Relaxed point defects in Al2InAs3 (Cmc21)

Each is one defect in a periodic cell, named by the atoms that it adds and removes. Nearby atoms may have rearranged, and its site needn't be the most stable one. Unless it was free, the lattice is the bulk crystal's, which may come from another functional.

Hf in place of one Al atom (Al15As24HfIn8, charge -1), loosely relaxed in r2SCAN+rVV10:
48
Lattice="0 7.0837 -6.7218 0 7.0837 6.7218 12.2582 0 0" pbc="T T T"
As 4.008 5.98 -4.306
As 8.334 5.985 -4.272
As 2.174 9.444 -4.223
As 10.096 9.532 -4.243
As 12.254 5.775 -4.108
As 6.184 9.274 -4.043
Al 2.096 4.734 -3.443
In 6.168 4.779 -3.386
Al 10.193 4.697 -3.343
Al 4.114 8.242 -3.316
Al 8.246 8.236 -3.312
In 12.238 8.291 -3.329
As 2.173 4.77 -1.008
As 10.091 4.633 -0.881
As 3.959 8.218 -0.876
As 8.36 8.228 -0.865
As 2.121 11.647 -0.913
As 10.102 11.821 -0.875
As 7.899 1.251 -0.812
As 6.237 4.974 -0.792
As 12.194 8.373 -0.699
As 6.205 11.861 -0.73
As 12.132 1.421 -0.637
Hf 2.342 2.32 -0.117
Al 4.127 5.918 -0.107
Al 9.939 2.349 0.007
In 12.234 5.84 0.021
Al 8.267 5.978 0.031
Al 2.009 9.406 -0.004
In 6.165 9.358 -0.008
Al 4.094 12.778 -0.019
In 0.03 13.017 -0.026
Al 8.181 13.123 -0.013
In 5.415 2.591 0.139
Al 10.182 9.547 0.063
As 4.019 5.861 2.333
As 2.155 9.506 2.445
As 8.314 5.997 2.499
As 10.083 9.498 2.526
As 6.136 9.326 2.612
As 0.042 5.767 2.661
Al 4.081 8.148 3.148
Al 2.125 4.676 3.341
In 6.17 4.71 3.362
Al 10.205 4.713 3.385
In 0.012 8.302 3.435
Al 8.158 8.254 3.466
As 3.762 7.705 5.471

Hf in place of one Al atom (Al15As24HfIn8, charge -3), loosely relaxed in r2SCAN+rVV10:
48
Lattice="0 7.0837 -6.7218 0 7.0837 6.7218 12.2582 0 0" pbc="T T T"
As 2.257 9.42 -4.404
As 8.308 5.94 -4.294
As 10.164 9.471 -4.275
As 4.001 5.953 -4.185
As 0.003 5.746 -4.097
As 6.206 9.302 -3.889
In 6.154 4.675 -3.366
In 0.116 8.302 -3.38
Al 2.082 4.707 -3.321
Al 10.187 4.687 -3.344
Al 4.07 8.238 -3.265
Al 8.298 8.195 -3.348
As 2.167 4.539 -0.896
As 10.094 4.593 -0.881
As 8.362 8.175 -0.88
As 2.051 11.697 -0.941
As 9.977 11.73 -0.894
As 8.114 1.251 -0.782
As 6.195 5.013 -0.753
As 3.957 8.229 -0.818
As 0.087 1.326 -0.658
As 12.251 8.382 -0.723
As 5.91 12.028 -0.575
Hf 2.716 1.914 -0.326
Al 4.032 5.909 -0.084
In 6.197 9.477 -0.07
Al 10.173 2.271 -0.042
In 0.027 5.812 -0.043
Al 2.033 9.467 0.005
Al 10.196 9.481 0.031
In 12.173 12.96 -0.035
Al 8.085 13.094 -0.05
Al 8.26 5.932 0.061
Al 3.574 13.304 0.132
In 5.316 2.867 0.453
As 3.966 5.869 2.371
As 8.278 5.953 2.525
As 6.184 9.261 2.535
As 2.102 9.5 2.474
As 10.075 9.486 2.502
As 12.252 5.711 2.617
Al 4.062 8.191 3.14
Al 2.073 4.584 3.302
Al 10.173 4.647 3.376
In 12.213 8.225 3.442
In 6.105 4.777 3.54
Al 8.19 8.222 3.505
As 4.756 7.881 5.387

Hf in place of one Al atom (Al15As24HfIn8, charge -2, atomic moments summing to 0.5 μB), relaxed in r2SCAN+rVV10:
48
Lattice="0 7.0837 -6.7218 0 7.0837 6.7218 12.2582 0 0" pbc="T T T"
As 8.337 5.949 -4.27
As 4.017 5.956 -4.288
As 10.122 9.492 -4.257
As 2.19 9.413 -4.248
As 0.008 5.752 -4.094
As 6.197 9.264 -4.027
Al 2.101 4.71 -3.41
In 6.168 4.72 -3.388
Al 10.204 4.673 -3.334
Al 4.117 8.229 -3.302
Al 8.27 8.206 -3.333
In 0.019 8.286 -3.309
As 2.185 4.797 -0.992
As 10.102 4.599 -0.879
As 3.968 8.24 -0.855
As 8.379 8.192 -0.88
As 2.147 11.656 -0.911
As 10.09 11.783 -0.887
As 7.956 1.25 -0.8
As 6.231 4.98 -0.795
As 12.175 1.362 -0.666
As 12.212 8.4 -0.67
As 6.22 11.853 -0.69
Hf 2.331 2.335 -0.157
Al 4.125 5.944 -0.083
Al 10.003 2.299 -0.02
In 12.243 5.849 0.007
Al 8.278 5.941 0.032
In 6.197 9.346 -0.011
Al 2.029 9.43 0.027
Al 4.1 12.814 -0.013
In 0.022 12.978 -0.021
Al 8.209 13.128 -0.02
Al 10.183 9.528 0.055
In 5.165 2.816 0.329
As 4.032 5.857 2.369
As 8.333 5.97 2.5
As 2.16 9.48 2.485
As 10.085 9.487 2.514
As 6.165 9.279 2.6
As 0.049 5.721 2.655
Al 4.094 8.14 3.21
Al 2.133 4.624 3.337
In 6.188 4.704 3.409
Al 10.217 4.668 3.38
In 12.247 8.252 3.423
Al 8.196 8.226 3.492
As 4.023 7.812 5.563

Hf in place of one Al atom (Al15As24HfIn8, atomic moments summing to 0.6 μB), loosely relaxed in r2SCAN+rVV10:
48
Lattice="0 7.0837 -6.7218 0 7.0837 6.7218 12.2582 0 0" pbc="T T T"
As 3.982 5.984 -4.261
As 8.292 5.974 -4.253
As 10.093 9.512 -4.257
As 2.162 9.512 -4.157
As 12.243 5.766 -4.079
As 6.134 9.317 -4.077
Al 2.076 4.727 -3.379
In 6.133 4.761 -3.354
Al 8.207 8.244 -3.353
Al 10.177 4.7 -3.346
Al 4.079 8.241 -3.322
In 12.228 8.284 -3.323
As 8.263 1.113 -0.894
As 10.087 4.649 -0.891
As 2.167 4.801 -0.937
As 3.992 8.245 -0.869
As 8.297 8.178 -0.899
As 2.156 11.742 -0.869
As 10.049 11.719 -0.905
As 12.159 1.273 -0.752
As 6.128 4.866 -0.725
As 12.249 8.433 -0.692
As 6.147 11.925 -0.721
In 6.131 2.347 0.013
Hf 2.089 2.387 -0.036
Al 10.132 2.384 0.007
Al 8.2 5.916 0.012
In 12.222 5.901 0.01
Al 4.08 5.976 -0.002
In 6.164 9.418 0.006
Al 2.079 9.479 0.022
Al 10.158 9.473 0.009
In 12.209 12.917 0
Al 4.076 12.96 0.011
Al 8.197 13.013 0.013
As 3.97 5.944 2.448
As 8.288 5.972 2.469
As 2.178 9.517 2.487
As 10.085 9.523 2.465
As 12.253 5.759 2.648
As 6.158 9.326 2.627
Al 4.101 8.219 3.305
In 12.248 8.296 3.331
Al 2.071 4.723 3.405
Al 10.174 4.696 3.37
In 6.133 4.759 3.376
Al 8.21 8.244 3.372
As 4.069 8.107 5.745

Hf in place of one Al atom (Al31As48HfIn16, charge +1), relaxed in r2SCAN+rVV10:
96
Lattice="12.2582 -7.0837 0 -12.2582 -7.0837 0 0 -7.0837 -13.4436" pbc="T T T"
Al -8.183 -15.391 -13.435
In -0.058 -15.356 -13.421
Al 4.082 -15.293 -13.437
In 6.124 -11.852 -13.435
In -6.073 -11.826 -13.424
In -0.016 -8.383 -13.433
As -3.968 -15.266 -10.994
As 3.974 -15.261 -10.984
As -2.161 -11.727 -10.993
As 2.157 -11.728 -10.991
As 10.084 -11.718 -10.992
As -3.967 -8.184 -10.995
As 3.97 -8.192 -10.985
As -10.093 -11.723 -10.921
As -0.005 -15.457 -10.8
As -6.126 -11.915 -10.804
As 6.126 -11.92 -10.81
As 0.001 -8.386 -10.81
Al -2.082 -16.528 -10.083
Al 2.075 -16.491 -10.063
Al -8.171 -13.015 -10.064
Al -4.051 -12.993 -10.089
Al 4.053 -12.983 -10.083
Al 8.195 -12.995 -10.091
In -0.003 -12.925 -10.075
Al -2.081 -9.454 -10.091
Al 2.076 -9.458 -10.083
In -6.123 -9.386 -10.078
In 6.138 -9.397 -10.083
In -0.051 -5.872 -10.067
As -2.163 -16.603 -7.628
As 2.16 -16.593 -7.618
As -8.28 -13.06 -7.618
As -3.967 -13.062 -7.634
As 3.97 -13.058 -7.625
As 8.294 -13.063 -7.636
As -2.165 -9.517 -7.635
As 2.162 -9.516 -7.625
As -6.128 -9.326 -7.452
As 6.131 -9.323 -7.456
As -0.001 -12.864 -7.442
As -0.002 -5.779 -7.446
In -0.007 -15.392 -6.724
Al -4.055 -15.336 -6.734
Al 4.061 -15.336 -6.735
Al -10.18 -11.792 -6.736
In -6.118 -11.85 -6.721
Al -2.079 -11.792 -6.738
Al 2.075 -11.794 -6.73
In 6.137 -11.849 -6.741
Al 10.179 -11.793 -6.729
Al -4.056 -8.252 -6.734
In -0.005 -8.312 -6.735
Al 4.061 -8.255 -6.734
As -2.177 -11.72 -4.276
As 2.163 -11.725 -4.258
As -8.286 -8.2 -4.278
As -3.97 -8.184 -4.274
As 3.981 -8.176 -4.278
As 8.291 -8.182 -4.274
As -2.162 -4.641 -4.271
As 2.159 -4.644 -4.277
As -0.002 -15.476 -4.089
As -6.13 -11.917 -4.092
As 6.141 -11.912 -4.107
As -0.013 -8.373 -4.103
Al -4.064 -12.994 -3.373
Al 4.081 -13.004 -3.426
In -0.019 -12.944 -3.426
Al -10.182 -9.455 -3.376
Al 10.176 -9.451 -3.374
In -6.123 -9.396 -3.366
Al -2.08 -9.447 -3.376
Al 2.071 -9.422 -3.424
In 6.133 -9.39 -3.375
Al -4.054 -5.909 -3.378
Al 4.056 -5.901 -3.375
In -0.003 -5.848 -3.374
As 2.15 -9.412 -0.952
As -8.19 -6.042 -0.956
As -2.171 -9.52 -0.915
As -3.96 -5.983 -0.917
As 3.971 -5.958 -0.915
As 8.26 -5.982 -0.914
As -2.185 -2.447 -0.916
As 2.164 -2.438 -0.914
As -0.103 -12.923 -0.761
As -6.114 -9.343 -0.734
As 6.122 -9.318 -0.74
As -0.001 -5.77 -0.74
Al -2.142 -11.785 -0.001
Hf 2.073 -11.803 -0.039
Al -4.06 -8.252 -0.004
Al 8.196 -8.25 -0.005
Al -2.078 -4.713 -0.004
Al 2.075 -4.713 -0.004

Hf in place of one Al atom (Al15As24HfIn8, charge +1), relaxed in HSE06:
48
Lattice="0 7.0837 -6.7218 0 7.0837 6.7218 12.2582 0 0" pbc="T T T"
As 3.994 5.978 -4.26
As 8.288 5.971 -4.261
As 10.086 9.52 -4.258
As 2.163 9.513 -4.176
As 12.242 5.778 -4.096
As 6.135 9.32 -4.081
Al 2.076 4.732 -3.418
Al 10.173 4.703 -3.361
In 6.141 4.754 -3.361
Al 8.204 8.238 -3.358
Al 4.092 8.229 -3.33
In 12.211 8.286 -3.346
As 4.065 1.045 -0.954
As 2.152 4.792 -0.953
As 8.264 1.105 -0.908
As 10.088 4.651 -0.902
As 3.992 8.222 -0.879
As 8.295 8.188 -0.903
As 2.163 11.74 -0.883
As 10.082 11.728 -0.904
As 12.153 1.257 -0.756
As 6.127 4.856 -0.736
As 12.255 8.413 -0.721
As 6.148 11.923 -0.732
Hf 2.076 2.388 -0.035
In 6.162 2.352 0.026
Al 10.115 2.391 0.01
Al 8.199 5.923 0
In 12.197 5.903 0.02
Al 4.089 5.96 0.011
In 6.16 9.413 0.002
Al 2.082 9.462 0.004
Al 10.17 9.463 0.004
In 12.236 12.886 0.008
Al 4.084 12.955 0.015
Al 8.203 13.007 0.007
As 3.982 5.959 2.461
As 8.287 5.971 2.456
As 2.158 9.514 2.472
As 10.087 9.521 2.462
As 12.254 5.76 2.639
As 6.147 9.326 2.62
Al 4.083 8.242 3.301
In 12.239 8.293 3.31
Al 2.081 4.741 3.387
Al 10.171 4.705 3.362
In 6.142 4.76 3.367
Al 8.202 8.24 3.355

Hf in place of one Al atom (Al15As24HfIn8, atomic moments summing to 0.6 μB), relaxed in HSE06:
48
Lattice="0 7.0837 -6.7218 0 7.0837 6.7218 12.2582 0 0" pbc="T T T"
As 8.289 5.971 -4.26
As 3.985 5.992 -4.247
As 2.157 9.509 -4.163
As 10.097 9.513 -4.248
As 12.238 5.768 -4.084
As 6.128 9.318 -4.086
Al 2.074 4.726 -3.386
In 6.135 4.762 -3.355
Al 8.202 8.243 -3.362
Al 10.176 4.703 -3.341
Al 4.072 8.251 -3.315
In 12.234 8.285 -3.328
As 4.058 1.034 -0.968
As 8.256 1.122 -0.897
As 10.1 4.644 -0.881
As 2.176 4.801 -0.944
As 4.001 8.243 -0.856
As 8.296 8.18 -0.905
As 10.059 11.713 -0.894
As 2.152 11.755 -0.869
As 12.155 1.258 -0.752
As 6.131 4.862 -0.73
As 12.25 8.425 -0.698
As 6.142 11.932 -0.726
In 6.123 2.345 0.011
Hf 2.079 2.387 -0.036
Al 10.135 2.375 0.012
Al 8.205 5.915 0.003
In 12.236 5.896 0.009
Al 4.082 5.972 0.004
In 6.171 9.426 0.004
Al 2.08 9.484 0.016
Al 10.161 9.463 0.017
In 12.212 12.913 0.007
Al 4.073 12.974 0.02
Al 8.198 13.019 0.004
As 3.97 5.946 2.46
As 8.285 5.969 2.463
As 2.173 9.509 2.486
As 10.09 9.523 2.475
As 12.251 5.76 2.64
As 6.157 9.33 2.619
Al 4.102 8.222 3.315
In 12.25 8.292 3.336
Al 2.066 4.715 3.4
Al 10.172 4.7 3.373
In 6.133 4.757 3.372
Al 8.207 8.242 3.366

Hf in place of one Al atom (Al15As24HfIn8, charge -1), loosely relaxed in HSE06:
48
Lattice="0 7.0837 -6.7218 0 7.0837 6.7218 12.2582 0 0" pbc="T T T"
As 4.008 5.991 -4.292
As 8.33 5.982 -4.288
As 2.171 9.446 -4.229
As 10.102 9.53 -4.248
As 12.246 5.773 -4.121
As 6.189 9.275 -4.043
Al 2.09 4.732 -3.452
In 6.17 4.774 -3.393
Al 10.187 4.695 -3.343
Al 8.251 8.233 -3.318
Al 4.112 8.255 -3.309
In 12.241 8.286 -3.337
As 2.169 4.76 -1.013
As 10.092 4.614 -0.877
As 3.966 8.211 -0.861
As 8.359 8.232 -0.865
As 2.106 11.662 -0.909
As 10.103 11.814 -0.865
As 7.883 1.278 -0.799
As 6.235 4.969 -0.796
As 12.192 8.366 -0.706
As 6.203 11.881 -0.726
As 12.169 1.437 -0.633
Hf 2.373 2.322 -0.117
Al 4.121 5.907 -0.101
Al 9.958 2.324 -0.001
In 12.233 5.831 0.018
Al 8.269 5.976 0.021
Al 2.009 9.411 -0.014
In 6.166 9.374 -0.008
Al 4.085 12.781 -0.011
In 0.019 13.037 -0.034
Al 8.188 13.144 -0.03
Al 10.184 9.541 0.07
In 5.404 2.608 0.16
As 4.02 5.855 2.343
As 2.141 9.499 2.442
As 8.309 5.993 2.491
As 10.085 9.493 2.537
As 6.149 9.319 2.614
As 0.03 5.764 2.654
Al 4.078 8.149 3.139
Al 2.115 4.675 3.342
In 6.174 4.711 3.366
Al 10.196 4.71 3.391
In 0.009 8.292 3.448
Al 8.165 8.243 3.483
As 3.767 7.702 5.463

Hf in place of one Al atom (Al15As24HfIn8, charge -2, atomic moments summing to 0.5 μB), loosely relaxed in HSE06:
48
Lattice="0 7.0837 -6.7218 0 7.0837 6.7218 12.2582 0 0" pbc="T T T"
As 8.333 5.945 -4.293
As 4.015 5.973 -4.277
As 10.124 9.494 -4.269
As 2.186 9.415 -4.25
As 0.002 5.759 -4.099
As 6.208 9.259 -4.025
Al 2.1 4.707 -3.416
In 6.169 4.72 -3.395
Al 10.198 4.675 -3.334
Al 4.115 8.248 -3.296
Al 8.277 8.199 -3.338
In 0.016 8.29 -3.318
As 2.183 4.787 -0.994
As 10.108 4.574 -0.873
As 8.373 8.198 -0.876
As 2.133 11.672 -0.902
As 10.094 11.774 -0.881
As 7.924 1.277 -0.786
As 6.235 4.967 -0.801
As 3.981 8.23 -0.842
As 12.196 1.365 -0.668
As 12.212 8.386 -0.681
As 6.226 11.879 -0.697
Hf 2.346 2.337 -0.155
Al 4.124 5.928 -0.08
Al 10.008 2.266 -0.033
In 12.246 5.839 0.002
Al 8.284 5.936 0.018
Al 2.031 9.431 0.015
In 6.194 9.37 -0.003
Al 4.099 12.821 -0.009
In 0.009 12.991 -0.021
Al 8.222 13.155 -0.045
Al 10.189 9.522 0.061
In 5.147 2.827 0.357
As 4.029 5.846 2.375
As 8.322 5.968 2.489
As 2.159 9.476 2.476
As 10.083 9.483 2.525
As 6.18 9.27 2.614
As 0.041 5.725 2.651
Al 4.096 8.134 3.211
Al 2.125 4.62 3.344
In 6.186 4.698 3.405
Al 10.208 4.671 3.38
In 12.252 8.255 3.427
Al 8.205 8.213 3.517
As 4.031 7.817 5.567

Hf in place of one Al atom (Al15As24HfIn8, charge -3), relaxed in HSE06:
48
Lattice="0 7.0837 -6.7218 0 7.0837 6.7218 12.2582 0 0" pbc="T T T"
As 2.258 9.41 -4.407
As 8.303 5.933 -4.295
As 10.165 9.472 -4.278
As 4.01 5.947 -4.172
As 0.006 5.745 -4.101
As 6.202 9.31 -3.883
In 6.158 4.666 -3.363
Al 8.297 8.193 -3.356
In 0.112 8.298 -3.383
Al 2.086 4.705 -3.318
Al 10.187 4.689 -3.342
Al 4.07 8.235 -3.259
As 2.063 11.7 -0.95
As 2.162 4.537 -0.888
As 10.086 4.598 -0.875
As 8.357 8.182 -0.886
As 9.993 11.735 -0.886
As 8.101 1.246 -0.785
As 6.195 5.005 -0.757
As 3.961 8.233 -0.807
As 0.082 1.326 -0.663
As 12.254 8.373 -0.732
As 5.899 12.037 -0.575
Hf 2.711 1.911 -0.335
Al 10.164 2.267 -0.05
Al 4.033 5.905 -0.085
In 6.198 9.483 -0.07
Al 8.082 13.089 -0.055
In 0.022 5.807 -0.04
Al 2.03 9.472 0.002
Al 10.2 9.477 0.03
In 12.196 12.961 -0.036
Al 8.254 5.94 0.065
Al 3.565 13.315 0.145
In 5.301 2.876 0.468
As 3.974 5.86 2.372
As 8.28 5.95 2.533
As 6.18 9.258 2.532
As 2.104 9.503 2.469
As 10.083 9.486 2.505
As 12.254 5.72 2.615
Al 4.059 8.186 3.133
Al 2.073 4.578 3.293
Al 10.18 4.648 3.379
In 12.226 8.231 3.434
In 6.108 4.78 3.546
Al 8.19 8.222 3.501
As 4.749 7.889 5.388
